Relaxed structures from a DFT study of Ru on Al's site in In3AlAs4 (P-43m)

They can include metastable forms and reference structures, such as a clean host or a free molecule. Learned potentials proposed many of the starting structures, and made any amorphous part.

A periodic cell (Al5As24In18Ru, charge -1), relaxed in r2SCAN+rVV10:
48
Lattice="-5.9727 -5.9727 5.9727 -5.9727 5.9727 5.9727 -5.9727 0 -11.9455" pbc="T T T"
As -7.413 1.439 -7.406
As -10.584 -1.464 -7.329
In -9.004 -3.07 -5.962
Al -5.979 0.014 -5.966
In -8.946 3.051 -6.014
As -10.639 -4.717 -4.686
As -7.445 -1.435 -4.574
As -10.521 1.504 -4.558
As -4.524 1.438 -4.524
In -11.917 -3.071 -3.059
In -5.996 -2.961 -2.997
In -8.975 0.032 -3.013
In -11.975 3.083 -3.016
In -2.964 0.015 -2.939
As -10.524 -1.443 -1.477
As -16.375 -1.289 -1.507
As -13.356 1.454 -1.473
As -4.577 -1.412 -1.426
As -7.4 1.435 -1.434
As -10.506 4.569 -1.42
In -8.962 -2.958 -0.002
Al -11.936 0.015 -0.034
Al -5.986 0.01 0.033
In -8.959 2.993 -0.002
As -13.344 -1.411 1.424
As -10.518 1.437 1.433
As -7.415 4.569 1.42
As -7.399 -1.447 1.478
As -1.537 -1.276 1.502
As -4.566 1.451 1.469
In -14.958 0.011 2.937
In -11.924 -2.96 2.995
In -8.947 0.031 3.011
In -5.946 3.079 3.011
In -5.997 -3.07 3.056
In -3.107 -0.012 3.1
As -13.401 1.439 4.521
As -10.48 -1.43 4.574
As -7.399 1.504 4.557
As -7.281 -4.713 4.683
In -8.918 -3.069 5.955
Al -11.945 0.018 5.966
Al -5.975 0.044 5.973
In -8.967 3.056 6.014
Ru -5.97 5.71 5.965
As -7.336 -1.468 7.328
As -10.505 1.442 7.404
In -8.839 -0.011 8.84

A periodic cell (Al5As24In18Ru, charge -1, atomic moments summing to 1.5 μB), relaxed in r2SCAN+rVV10:
48
Lattice="-5.9727 -5.9727 5.9727 -5.9727 5.9727 5.9727 -5.9727 0 -11.9455" pbc="T T T"
As -7.441 1.44 -7.408
In -8.986 -3.054 -5.956
Al -6.003 0.006 -5.996
In -8.978 3.049 -6.003
As -7.428 -1.437 -4.564
As -4.575 1.449 -4.581
As -10.526 1.469 -4.558
As -10.527 -4.664 -4.547
In -11.918 -3.046 -3.011
In -5.98 -2.969 -2.99
In -14.881 -0.037 -3.026
In -8.974 0.017 -3.014
In -3.022 0.021 -3.034
In -11.969 3.041 -3.007
As -10.524 -1.425 -1.451
As -13.362 1.433 -1.453
As -4.55 -1.413 -1.442
As -7.404 1.426 -1.441
As -10.511 4.552 -1.42
In -8.963 -2.959 -0.003
Al -11.946 0.007 -0.004
Al -5.976 0.003 0.005
In -8.959 2.981 -0.002
As -13.368 -1.415 1.441
As -1.427 -1.313 1.428
As -10.514 1.428 1.441
As -4.558 1.431 1.447
As -7.406 4.552 1.418
As -7.397 -1.431 1.451
In -11.938 -2.971 2.989
In -5.999 -3.049 3.009
In -14.896 0.021 3.029
In -8.945 0.017 3.01
In -3.041 -0.034 3.024
In -5.947 3.04 3.002
As -7.398 -4.663 4.549
As -4.58 -1.474 4.575
As -10.496 -1.431 4.561
As -13.348 1.452 4.577
As -7.392 1.469 4.555
In -8.937 -3.051 5.948
Al -11.919 0.011 5.994
Al -5.976 0.004 5.973
In -8.937 3.051 5.997
Ru -5.976 5.966 5.973
As -7.37 -1.475 7.37
As -10.475 1.443 7.406
As -10.524 -1.316 10.521

A periodic cell (Al5As24In18Ru, charge +1), relaxed in r2SCAN+rVV10:
48
Lattice="-5.9727 -5.9727 5.9727 -5.9727 5.9727 5.9727 -5.9727 0 -11.9455" pbc="T T T"
As -7.414 1.438 -7.402
In -8.966 -2.994 -6.006
Al -5.988 -0.009 -5.968
In -8.98 2.987 -5.955
As -10.585 -4.614 -4.613
As -7.423 -1.451 -4.55
As -10.519 1.411 -4.547
As -4.541 1.417 -4.542
In -11.973 -2.996 -3.002
In -8.956 -0.014 -2.985
In -3 -0.038 -2.992
In -11.917 2.985 -3.001
In -5.978 2.969 -2.991
As -13.385 1.432 -1.453
As -10.517 -1.455 -1.45
As -4.567 -1.439 -1.433
As -7.405 1.416 -1.432
As -10.526 4.547 -1.429
In -8.967 -3.008 -0.012
Al -11.951 -0.013 -0.026
Al -5.986 -0.011 0.01
Ru -0.018 -0.012 0.001
In -8.968 2.97 -0.012
As -7.419 -1.456 1.429
As -13.368 -1.441 1.417
As -1.396 -1.387 1.375
As -10.529 1.417 1.412
As -4.555 1.434 1.44
As -7.412 4.544 1.41
In -5.966 -2.994 2.982
In -14.935 -0.038 2.969
In -8.977 -0.013 2.964
In -2.993 0.017 2.989
In -11.955 2.97 2.971
In -6.018 2.99 2.986
As -10.511 -1.45 4.53
As -4.55 -1.437 4.533
As -13.394 1.416 4.519
As -7.417 1.411 4.53
As -7.353 -4.614 4.594
As -4.611 4.599 4.595
Al -11.95 -0.013 5.947
In -8.96 2.982 5.938
In -8.969 -2.997 5.986
Al -5.985 -0.005 5.967
As -7.42 -1.434 7.401
As -10.53 1.435 7.387
In -8.976 0.02 8.942

A periodic cell (Al5As24In18Ru, charge +3, atomic moments summing to 1.5 μB), relaxed in r2SCAN+rVV10:
48
Lattice="-5.9727 -5.9727 5.9727 -5.9727 5.9727 5.9727 -5.9727 0 -11.9455" pbc="T T T"
As -7.326 -1.351 -10.58
In -8.977 0.05 -8.931
As -10.508 -1.439 -7.402
As -7.397 1.44 -7.394
In -8.925 -2.971 -6.004
Al -5.981 -0.001 -5.946
In -8.948 2.972 -5.927
As -10.582 -4.59 -4.61
As -10.515 1.417 -4.551
As -7.403 -1.439 -4.528
As -4.546 1.44 -4.537
In -11.981 -2.971 -2.978
In -8.943 0.001 -2.977
In -3.025 -0.028 -3
In -11.873 2.965 -2.963
In -5.984 2.984 -2.992
As -10.493 -1.446 -1.447
As -4.553 -1.412 -1.403
As -13.372 1.431 -1.437
As -7.4 1.436 -1.426
As -10.518 4.577 -1.424
In -8.962 -3.006 -0.003
Al -11.916 -0.004 -0.023
Al -6.006 -0.005 0.021
In -8.956 2.977 -0.003
As -13.363 -1.409 1.406
As -7.427 -1.449 1.443
As -10.513 1.436 1.421
As -4.555 1.434 1.439
As -7.401 4.583 1.42
In -5.94 -2.969 2.975
In -14.9 -0.028 2.994
In -8.975 0 2.973
In -11.933 2.982 2.983
In -6.045 2.973 2.96
As -10.517 -1.437 4.526
As -13.375 1.443 4.529
As -7.4 1.417 4.546
As -7.34 -4.593 4.615
Al -11.939 0.004 5.94
In -8.971 2.964 5.925
Ru -5.981 -5.963 5.98
In -8.997 -2.971 6.003
Al -5.969 -0.006 5.968
As -7.409 -1.432 7.397
As -10.528 1.436 7.398
In -8.938 0.05 8.921
As -10.605 -1.333 10.592

A periodic cell (Al5As24In18Ru, charge -3), relaxed in r2SCAN+rVV10:
48
Lattice="-5.9727 -5.9727 5.9727 -5.9727 5.9727 5.9727 -5.9727 0 -11.9455" pbc="T T T"
As -7.504 1.41 -7.444
In -9.026 3.098 -6.077
In -8.97 -3.103 -5.959
Al -6.021 0.031 -6.047
As -13.316 -1.527 -4.593
As -7.41 -1.428 -4.591
As -10.531 1.479 -4.581
As -4.596 1.475 -4.643
As -10.411 -4.66 -4.447
In -3.066 0.003 -3.121
In -12.04 3.089 -3.078
In -11.911 -3.097 -3.001
In -5.98 -2.952 -2.985
In -14.895 -0.172 -2.976
In -8.981 0.018 -3.049
As -10.534 -1.402 -1.459
As -13.352 1.411 -1.49
As -7.397 1.429 -1.472
As -4.535 -1.41 -1.445
As -10.521 4.529 -1.429
As -16.619 -1.166 -1.294
In -8.953 -2.909 -0.009
Al -11.944 0.033 -0.003
Al -5.956 0.034 -0.013
In -8.952 2.973 -0.009
As -1.273 -1.16 1.27
As -13.366 -1.413 1.424
As -7.368 -1.401 1.438
As -7.377 4.524 1.414
As -10.504 1.428 1.458
As -4.541 1.403 1.475
In -5.99 -3.095 2.979
In -11.922 -2.95 2.97
In -3.008 -0.196 2.962
In -8.917 0.017 3.031
In -14.83 0.001 3.102
In -5.858 3.081 3.058
As -7.485 -4.658 4.427
As -4.595 -1.533 4.586
As -10.489 -1.428 4.576
As -13.307 1.475 4.629
As -7.37 1.478 4.566
In -8.93 -3.104 5.941
Ru -5.959 -5.651 5.96
Al -11.881 0.029 6.03
Al -5.967 -0.022 5.969
In -8.871 3.106 6.055
As -10.396 1.42 7.419

A periodic cell (Al5As24In18Ru, charge -3, atomic moments summing to 1.5 μB), relaxed in r2SCAN+rVV10:
48
Lattice="-5.9727 -5.9727 5.9727 -5.9727 5.9727 5.9727 -5.9727 0 -11.9455" pbc="T T T"
As -7.383 1.408 -7.453
As -10.566 -1.459 -7.35
In -8.939 2.997 -6.061
Al -5.96 0.022 -6.001
In -9.014 -3.035 -5.888
As -10.622 -4.689 -4.661
As -7.403 -1.389 -4.559
As -10.529 1.488 -4.559
As -4.533 1.455 -4.557
In -11.854 -3.038 -3.051
In -5.991 -2.941 -2.973
In -14.88 -0.072 -3.024
In -8.98 0.045 -3.011
In -2.948 0.073 -2.951
In -12.029 3.018 -2.989
As -16.445 -1.384 -1.456
As -10.534 -1.382 -1.431
As -4.532 -1.417 -1.429
As -13.401 1.427 -1.411
As -7.392 1.451 -1.445
As -10.507 4.546 -1.442
In -8.962 -2.919 0
Al -11.968 0.022 0.014
Al -5.957 0.019 -0.011
In -8.961 2.999 -0.001
As -13.389 -1.42 1.429
As -7.39 -1.386 1.436
As -1.465 -1.374 1.445
As -4.518 1.423 1.408
As -10.531 1.455 1.446
As -7.413 4.545 1.441
In -14.971 0.073 2.947
In -6.058 -3.037 3.049
In -11.931 -2.944 2.975
In -3.04 -0.08 3.017
In -8.945 0.046 3.009
In -5.892 3.012 2.984
As -10.52 -1.387 4.559
As -13.391 1.457 4.557
As -7.393 1.487 4.558
As -7.293 -4.688 4.654
In -8.904 -3.035 5.881
Al -11.965 0.024 5.999
Al -5.977 0.01 5.974
Ru -5.968 5.776 5.964
In -8.976 3.004 6.058
As -7.355 -1.464 7.353
As -10.536 1.414 7.446

A periodic cell (Al5As24In18Ru, charge -2, atomic moments summing to 0.7 μB), relaxed in r2SCAN+rVV10:
48
Lattice="-5.9727 -5.9727 5.9727 -5.9727 5.9727 5.9727 -5.9727 0 -11.9455" pbc="T T T"
As -7.432 1.441 -7.417
As -10.589 -1.49 -7.328
Al -6 0.015 -5.994
In -8.952 3.068 -6.021
In -9.017 -3.098 -5.926
As -10.61 -4.755 -4.643
As -7.446 -1.428 -4.577
As -10.531 1.51 -4.564
As -4.566 1.456 -4.568
In -11.881 -3.089 -3.054
In -14.815 -0.041 -3.092
In -5.995 -2.947 -2.991
In -8.985 0.041 -3.024
In -2.985 0.068 -2.991
In -11.99 3.078 -3
As -10.53 -1.421 -1.467
As -16.401 -1.301 -1.504
As -13.36 1.439 -1.457
As -4.559 -1.395 -1.447
As -7.403 1.437 -1.444
As -10.5 4.568 -1.419
In -8.964 -2.938 0
Al -11.944 0.014 -0.012
Al -5.98 0.009 0.014
In -8.96 2.991 -0.001
As -13.362 -1.397 1.447
As -10.519 1.44 1.445
As -7.418 4.568 1.418
As -7.395 -1.426 1.47
As -1.514 -1.291 1.5
As -4.561 1.436 1.451
In -6.032 -3.088 3.049
In -11.925 -2.948 2.992
In -8.938 0.042 3.023
In -14.934 0.067 2.987
In -5.929 3.074 2.993
In -3.107 -0.041 3.087
As -7.307 -4.753 4.637
As -10.478 -1.424 4.577
As -13.359 1.46 4.569
As -7.388 1.509 4.562
In -8.903 -3.097 5.917
Al -11.925 0.02 5.992
Al -5.976 0.025 5.974
In -8.961 3.074 6.018
Ru -5.971 5.725 5.967
As -7.332 -1.495 7.328
As -10.484 1.444 7.413

A periodic cell (Al5As24In18Ru, charge -2, atomic moments summing to 2.2 μB), relaxed in r2SCAN+rVV10:
48
Lattice="-5.9727 -5.9727 5.9727 -5.9727 5.9727 5.9727 -5.9727 0 -11.9455" pbc="T T T"
As -7.388 1.416 -7.438
Al -5.962 0.008 -6.003
In -8.967 2.981 -6.042
In -8.985 -2.992 -5.929
As -10.556 -4.581 -4.583
As -4.543 1.441 -4.561
As -7.389 -1.404 -4.55
As -10.52 1.448 -4.547
In -11.897 -2.991 -3.012
In -5.976 -2.965 -2.975
In -14.948 -0.059 -2.966
In -8.966 0.017 -2.999
In -2.963 0.049 -2.976
In -12.01 2.982 -2.993
As -10.526 -1.394 -1.416
As -4.519 -1.432 -1.431
As -13.402 1.417 -1.408
As -7.394 1.439 -1.439
As -10.514 4.534 -1.449
In -8.961 -2.955 -0.001
Al -11.973 0.007 0.021
Al -5.949 0.008 -0.02
In -8.961 2.992 -0.003
As -13.4 -1.436 1.431
As -7.394 -1.397 1.415
As -10.526 1.441 1.437
As -4.517 1.418 1.408
As -7.407 4.53 1.445
In -11.943 -2.966 2.973
In -6.018 -2.991 3.008
In -2.973 -0.06 2.963
In -8.953 0.019 2.995
In -14.954 0.05 2.97
In -5.909 2.983 2.991
As -10.53 -1.403 4.547
As -7.4 1.447 4.546
As -7.362 -4.581 4.578
As -4.554 -1.43 4.553
As -13.377 1.442 4.559
As -4.581 4.569 4.579
In -8.934 -2.994 5.923
Al -11.961 0.007 6
Al -5.975 0 5.974
In -8.955 2.979 6.037
Ru -5.977 5.963 5.974
As -7.395 -1.433 7.393
As -10.533 1.415 7.434
As -7.372 4.563 7.368

A periodic cell (Al5As24In18Ru, atomic moments summing to 0.7 μB), relaxed in r2SCAN+rVV10:
48
Lattice="-5.9727 -5.9727 5.9727 -5.9727 5.9727 5.9727 -5.9727 0 -11.9455" pbc="T T T"
As -7.413 1.423 -7.414
In -8.979 -3.029 -5.995
Al -5.982 -0.007 -5.976
In -8.957 3 -5.992
As -10.598 -4.649 -4.646
As -7.433 -1.446 -4.567
As -10.523 1.449 -4.56
As -4.536 1.418 -4.538
In -11.953 -3.036 -3.033
In -5.995 -2.991 -3.003
In -8.971 0 -3.004
In -2.99 -0.021 -2.966
In -11.95 3.027 -3.021
In -5.969 2.981 -2.989
As -10.527 -1.456 -1.466
As -13.37 1.437 -1.47
As -4.578 -1.437 -1.432
As -16.46 -1.35 -1.44
As -7.407 1.417 -1.438
As -10.517 4.547 -1.435
In -8.97 -2.991 -0.011
Al -11.948 -0.004 -0.033
Al -5.991 -0.007 0.017
In -8.967 2.974 -0.011
As -7.411 -1.463 1.449
As -13.359 -1.437 1.414
As -1.479 -1.345 1.429
As -10.527 1.42 1.42
As -7.419 4.547 1.419
As -4.569 1.436 1.451
In -14.946 -0.022 2.947
In -5.983 -3.038 3.017
In -8.964 0 2.983
In -3.052 -0.007 3.03
In -5.984 3.026 3.002
As -10.508 -1.44 4.547
As -13.403 1.419 4.517
As -7.415 1.449 4.543
As -7.348 -4.645 4.635
As -4.582 -1.453 4.567
In -8.964 -3.024 5.974
Al -11.958 -0.004 5.958
Al -5.984 0.009 5.966
In -8.977 3.003 5.975
Ru -5.984 5.864 5.963
As -7.386 -1.454 7.365
As -10.524 1.423 7.399
In -8.914 -0.01 8.899

A periodic cell (Al5As24In18Ru, charge +2, atomic moments summing to 0.8 μB), relaxed in r2SCAN+rVV10:
48
Lattice="-5.9727 -5.9727 5.9727 -5.9727 5.9727 5.9727 -5.9727 0 -11.9455" pbc="T T T"
As -7.409 1.427 -7.41
In -8.943 -2.992 -6.011
Al -5.989 -0.012 -5.965
In -8.961 2.974 -5.948
As -10.594 -4.612 -4.614
As -10.514 1.407 -4.555
As -7.419 -1.45 -4.545
As -4.549 1.425 -4.547
In -11.975 -2.989 -2.991
In -8.946 -0.01 -2.98
In -3.025 -0.045 -3.006
In -11.898 2.973 -2.995
In -5.983 2.972 -2.996
As -10.51 -1.452 -1.452
As -13.378 1.424 -1.455
As -4.572 -1.431 -1.421
As -7.403 1.426 -1.431
As -10.526 4.554 -1.432
In -8.967 -3.005 -0.013
Al -11.936 -0.01 -0.03
Al -6 -0.007 0.013
Ru -0.021 -0.004 0.001
In -8.968 2.973 -0.011
As -7.423 -1.455 1.433
As -13.363 -1.433 1.404
As -10.53 1.427 1.411
As -4.565 1.43 1.443
As -7.412 4.555 1.414
In -5.961 -2.988 2.972
In -14.914 -0.048 2.983
In -8.989 -0.011 2.958
In -3.01 0.02 2.992
In -11.951 2.974 2.976
In -6.039 2.982 2.981
As -4.549 -1.451 4.538
As -10.517 -1.448 4.526
As -13.387 1.423 4.523
As -7.421 1.407 4.535
As -7.344 -4.609 4.598
As -4.639 4.599 4.606
Al -11.949 -0.013 5.945
In -8.979 2.967 5.928
In -8.994 -2.993 5.996
Al -5.982 -0.007 5.963
As -7.341 4.582 7.338
As -7.416 -1.446 7.393
As -10.533 1.423 7.397
In -8.956 0.02 8.934

A periodic cell (Al11As48In36Ru, charge -1, atomic moments summing to 1.5 μB), relaxed in r2SCAN+rVV10:
96
Lattice="5.9727 11.9455 5.9727 5.9727 5.9727 -11.9455 -5.9727 11.9455 -5.9727" pbc="T T T"
As 1.368 19.306 -16.471
In 2.976 17.953 -14.927
In 2.99 23.889 -14.926
As 4.54 13.362 -13.368
As 1.43 16.486 -13.375
As 4.555 19.35 -13.358
Al 5.969 11.929 -11.938
In 2.975 14.922 -11.946
Al -0.004 17.906 -11.949
Al 5.973 17.912 -11.942
In 2.989 20.906 -11.937
As 4.544 10.502 -10.512
As 1.419 13.362 -10.509
As 7.399 13.367 -10.515
As -1.435 16.482 -10.511
As 4.544 16.477 -10.518
As 1.424 19.339 -10.517
As 4.545 22.468 -10.514
In 3.042 5.963 -9.007
In 2.986 11.931 -8.959
In -0.029 14.903 -8.952
In 5.98 14.929 -8.951
In 2.984 17.909 -8.961
In -0.002 20.899 -8.956
In 5.972 20.903 -8.963
In 2.983 23.897 -8.955
In 8.952 23.885 -8.963
In 5.964 26.887 -8.975
In 6.005 8.971 -8.941
As 4.55 7.403 -7.402
As 1.421 10.512 -7.395
As 7.406 10.539 -7.372
As -1.462 13.355 -7.387
As 4.542 13.368 -7.399
As 1.423 16.465 -7.414
As 7.417 16.491 -7.41
As 4.549 19.337 -7.404
As 10.532 19.3 -7.361
As 1.425 22.462 -7.398
As 7.382 22.47 -7.398
As 4.54 25.323 -7.397
Al 0.022 5.964 -5.984
In 2.987 8.951 -5.975
Al -0.02 11.931 -5.965
Ru -5.943 11.959 -5.993
Al 5.976 11.958 -5.954
In 2.985 14.924 -5.969
In 8.997 14.956 -5.968
Al -0.002 17.892 -5.987
Al 5.991 17.91 -5.976
In 2.992 20.899 -5.978
In 8.969 20.903 -6.012
Al 5.955 23.889 -5.965
In -3.025 14.899 -5.927
As 4.553 16.484 -4.551
As 10.616 16.536 -4.622
As 1.436 19.315 -4.577
As 7.418 19.347 -4.555
As 1.427 7.398 -4.537
As -1.453 10.512 -4.539
As 4.542 10.517 -4.541
As 1.42 13.365 -4.544
As 7.412 13.393 -4.543
As -1.433 16.481 -4.546
As 4.528 22.459 -4.528
In 2.974 5.956 -2.976
In -0.018 8.956 -2.988
In 2.983 11.945 -2.98
In 0 14.933 -2.982
In 5.982 14.938 -2.978
In 2.996 17.915 -2.996
In 0.028 20.88 -3.007
In 5.981 20.894 -2.997
In 2.93 23.846 -2.942
As 1.418 4.523 -1.418
As 4.539 7.392 -1.427
As 1.424 10.507 -1.427
As 4.55 13.372 -1.426
As 1.433 16.495 -1.431
As 7.433 16.498 -1.447
As -1.422 19.344 -1.438
As 4.564 19.329 -1.437
As 1.35 22.429 -1.377
In 2.99 8.958 0.009
Al 5.97 11.937 0.016
In 2.989 14.936 -0.002
In 8.947 14.921 0.011
Al 0.002 17.923 -0.001
In 2.983 20.893 -0.03
As 4.543 10.512 1.44
As 1.419 13.378 1.414
As 7.391 13.368 1.448
As 4.551 16.495 1.42
As 1.433 19.343 1.428
In 2.996 11.985 2.987
In 5.93 14.912 3.008

A periodic cell (Al11As48In36Ru, charge +1), relaxed in r2SCAN+rVV10:
96
Lattice="5.9727 11.9455 5.9727 5.9727 5.9727 -11.9455 -5.9727 11.9455 -5.9727" pbc="T T T"
As 1.371 19.285 -16.544
In 2.991 11.948 -14.924
In 0.018 14.936 -14.935
In 2.986 17.9 -14.93
As 4.546 13.376 -13.37
As 1.426 16.491 -13.367
As 4.54 19.35 -13.375
As 4.542 25.314 -13.372
Ru 5.97 5.977 -11.946
In 2.987 8.959 -11.921
Al 0.001 11.949 -11.938
Al 5.973 11.949 -11.942
In -2.979 14.939 -11.945
In 2.992 14.932 -11.941
Al 0.001 17.92 -11.94
Al 5.972 17.91 -11.944
In 2.985 20.9 -11.94
Al 5.97 23.881 -11.945
As 4.544 10.525 -10.515
As 1.426 13.38 -10.514
As 7.398 13.379 -10.517
As -1.429 16.494 -10.515
As 4.54 16.496 -10.512
As 1.425 19.347 -10.514
As 7.404 19.351 -10.51
As 4.543 22.459 -10.516
As 7.397 25.31 -10.517
In 2.986 5.993 -8.959
In 5.952 8.956 -8.961
In 8.95 11.947 -8.965
In -2.989 11.967 -8.955
In 2.982 11.955 -8.953
In 0.003 14.945 -8.956
In 5.965 14.93 -8.965
In 2.979 17.921 -8.955
In 8.957 17.898 -8.958
In 5.964 20.9 -8.956
In 2.983 23.884 -8.962
In -0.003 8.967 -8.949
As 4.543 7.401 -7.395
As 1.429 10.521 -7.399
As 7.407 10.504 -7.41
As -1.424 13.375 -7.399
As 4.544 13.379 -7.4
As 1.425 16.498 -7.389
As 7.391 16.492 -7.4
As 4.537 19.345 -7.398
As 1.423 22.462 -7.403
As 7.403 22.454 -7.402
As 4.543 25.321 -7.413
As 10.569 19.288 -7.343
Al 0.003 5.976 -5.967
In -2.991 8.963 -5.951
In 2.987 8.971 -5.968
Al 0.004 11.948 -5.969
Al 5.975 11.944 -5.986
In -2.991 14.929 -5.99
In 2.983 14.932 -5.972
In 8.957 14.934 -5.993
Al -0.015 17.917 -5.967
Al 5.963 17.917 -5.972
In 2.976 20.902 -5.978
As 10.571 16.547 -4.603
As 1.429 7.407 -4.544
As -1.423 10.519 -4.544
As 4.553 10.524 -4.546
As 1.429 13.375 -4.545
As 7.408 13.378 -4.546
As -1.44 16.478 -4.535
As 4.54 16.491 -4.546
As 7.391 19.346 -4.542
As 1.422 19.351 -4.532
As 4.529 22.458 -4.539
In 0.021 2.985 -2.981
In 2.991 5.982 -2.989
In 0.002 8.959 -2.978
In 5.97 8.959 -2.988
In 2.987 11.947 -2.992
In 0.003 14.927 -2.985
In 5.963 14.929 -2.993
In 2.981 17.912 -2.987
In -0.024 20.908 -2.985
As 1.429 4.552 -1.426
As 4.543 7.407 -1.426
As 1.431 10.523 -1.43
As 4.544 13.372 -1.432
As 1.427 16.486 -1.426
As 7.402 16.485 -1.439
As 4.53 19.349 -1.427
As 1.368 22.518 -1.37
In 2.978 8.957 -0.004
Al 5.971 11.944 -0.006
In 2.986 14.927 -0.005
As 4.542 10.52 1.421
As 7.4 13.374 1.422
As 4.541 16.479 1.435

A periodic cell (Al11As48In36Ru, atomic moments summing to 0.7 μB), relaxed in r2SCAN+rVV10:
96
Lattice="5.9727 11.9455 5.9727 5.9727 5.9727 -11.9455 -5.9727 11.9455 -5.9727" pbc="T T T"
In 2.983 11.955 -14.931
In 0.001 14.947 -14.936
As 1.433 16.491 -13.368
As 4.548 19.355 -13.367
As 4.543 25.33 -13.369
Al 5.974 11.937 -11.942
Al -0.015 11.96 -11.932
In 2.987 14.927 -11.943
Al 0.001 17.918 -11.946
Al 5.97 17.916 -11.946
In 2.985 20.912 -11.941
Al 5.972 23.901 -11.941
As 4.545 10.502 -10.527
As 1.429 13.374 -10.507
As 7.399 13.374 -10.517
As -1.426 16.491 -10.514
As 4.542 16.493 -10.514
As 1.425 19.35 -10.516
As 7.386 19.363 -10.527
As 4.537 22.477 -10.516
In 3.005 5.979 -8.984
In 5.977 8.928 -8.989
In 0 8.965 -8.957
In 2.991 11.934 -8.963
In 8.959 11.955 -8.956
In 0.004 14.942 -8.951
In 5.971 14.931 -8.958
In 2.984 17.926 -8.957
In 8.942 17.944 -8.963
In 5.96 20.916 -8.958
In 2.98 23.901 -8.954
In -3.006 11.95 -8.928
As 4.546 7.4 -7.403
As 1.431 10.517 -7.398
As 7.4 10.503 -7.42
As -1.423 13.376 -7.396
As 4.541 13.371 -7.404
As 1.429 16.502 -7.389
As 7.397 16.499 -7.404
As 10.515 19.334 -7.368
As 4.539 19.353 -7.396
As 1.423 22.468 -7.398
As 7.378 22.485 -7.405
As 4.538 25.331 -7.4
In 2.983 2.99 -5.965
Al 0.016 5.973 -5.977
In -2.968 8.955 -5.963
In 2.993 8.963 -5.972
Al 0.004 11.944 -5.967
Al 5.98 11.944 -5.986
In -3.002 14.907 -5.965
In 2.987 14.932 -5.972
In 8.976 14.964 -5.974
Al -0.01 17.923 -5.959
Al 5.97 17.921 -5.971
In 2.978 20.908 -5.968
In 8.935 20.919 -5.988
As -4.583 13.274 -4.592
As 7.41 13.386 -4.554
As 10.604 16.551 -4.601
As 1.44 7.398 -4.54
As -1.412 10.514 -4.535
As 4.552 10.526 -4.545
As 1.43 13.377 -4.542
As -1.442 16.482 -4.538
As 4.543 16.493 -4.545
As 1.417 19.365 -4.524
As 7.397 19.352 -4.546
As 4.525 22.468 -4.53
In 2.985 5.961 -2.977
In 0.011 8.953 -2.979
In 5.97 8.961 -2.983
In -2.974 11.943 -2.98
In 2.989 11.951 -2.985
In 0.005 14.939 -2.982
In 5.973 14.932 -2.99
In 2.987 17.926 -2.988
In 0 20.941 -2.951
As 1.421 4.529 -1.421
As -1.425 7.398 -1.423
As 4.541 7.401 -1.425
As 1.436 10.519 -1.422
As 4.548 13.377 -1.426
As 1.428 16.503 -1.427
As 7.416 16.491 -1.445
As 4.555 19.342 -1.431
As 1.398 22.506 -1.322
In 2.992 8.961 0.011
Al 5.972 11.949 0.009
In 2.988 14.941 -0.004
As 4.54 10.531 1.442
As 7.398 13.378 1.441
As 4.542 16.5 1.423
As 1.429 19.354 1.43
In 5.951 14.93 2.992
Ru 5.952 11.975 5.94

A periodic cell (Al5As24In18Ru, charge +2, net moment 1 μB), relaxed in HSE06:
48
Lattice="-5.9727 -5.9727 5.9727 -5.9727 5.9727 5.9727 -5.9727 0 -11.9455" pbc="T T T"
As -7.409 1.427 -7.41
In -8.943 -2.992 -6.011
Al -5.989 -0.012 -5.965
In -8.961 2.974 -5.948
As -10.594 -4.612 -4.614
As -10.514 1.407 -4.555
As -7.419 -1.45 -4.545
As -4.549 1.425 -4.547
In -11.975 -2.989 -2.991
In -8.946 -0.01 -2.98
In -3.025 -0.045 -3.006
In -11.898 2.973 -2.995
In -5.983 2.972 -2.996
As -10.51 -1.452 -1.452
As -13.378 1.424 -1.455
As -4.572 -1.431 -1.421
As -7.403 1.426 -1.431
As -10.526 4.554 -1.432
In -8.967 -3.005 -0.013
Al -11.936 -0.01 -0.03
Al -6 -0.007 0.013
Ru -0.021 -0.004 0.001
In -8.968 2.973 -0.011
As -7.423 -1.455 1.433
As -13.363 -1.433 1.404
As -10.53 1.427 1.411
As -4.565 1.43 1.443
As -7.412 4.555 1.414
In -5.961 -2.988 2.972
In -14.914 -0.048 2.983
In -8.989 -0.011 2.958
In -3.01 0.02 2.992
In -11.951 2.974 2.976
In -6.039 2.982 2.981
As -4.549 -1.451 4.538
As -10.517 -1.448 4.526
As -13.387 1.423 4.523
As -7.421 1.407 4.535
As -7.344 -4.609 4.598
As -4.639 4.599 4.606
Al -11.949 -0.013 5.945
In -8.979 2.967 5.928
In -8.994 -2.993 5.996
Al -5.982 -0.007 5.963
As -7.341 4.582 7.338
As -7.416 -1.446 7.393
As -10.533 1.423 7.397
In -8.956 0.02 8.934

A periodic cell (Al5As24In18Ru, charge +1), relaxed in HSE06:
48
Lattice="-5.9727 -5.9727 5.9727 -5.9727 5.9727 5.9727 -5.9727 0 -11.9455" pbc="T T T"
As -7.414 1.438 -7.402
In -8.966 -2.994 -6.006
Al -5.988 -0.009 -5.968
In -8.98 2.987 -5.955
As -10.585 -4.614 -4.613
As -7.423 -1.451 -4.55
As -10.519 1.411 -4.547
As -4.541 1.417 -4.542
In -11.973 -2.996 -3.002
In -8.956 -0.014 -2.985
In -3 -0.038 -2.992
In -11.917 2.985 -3.001
In -5.978 2.969 -2.991
As -13.385 1.432 -1.453
As -10.517 -1.455 -1.45
As -4.567 -1.439 -1.433
As -7.405 1.416 -1.432
As -10.526 4.547 -1.429
In -8.967 -3.008 -0.012
Al -11.951 -0.013 -0.026
Al -5.986 -0.011 0.01
Ru -0.018 -0.012 0.001
In -8.968 2.97 -0.012
As -7.419 -1.456 1.429
As -13.368 -1.441 1.417
As -1.396 -1.387 1.375
As -10.529 1.417 1.412
As -4.555 1.434 1.44
As -7.412 4.544 1.41
In -5.966 -2.994 2.982
In -14.935 -0.038 2.969
In -8.977 -0.013 2.964
In -2.993 0.017 2.989
In -11.955 2.97 2.971
In -6.018 2.99 2.986
As -10.511 -1.45 4.53
As -4.55 -1.437 4.533
As -13.394 1.416 4.519
As -7.417 1.411 4.53
As -7.353 -4.614 4.594
As -4.611 4.599 4.595
Al -11.95 -0.013 5.947
In -8.96 2.982 5.938
In -8.969 -2.997 5.986
Al -5.985 -0.005 5.967
As -7.42 -1.434 7.401
As -10.53 1.435 7.387
In -8.976 0.02 8.942
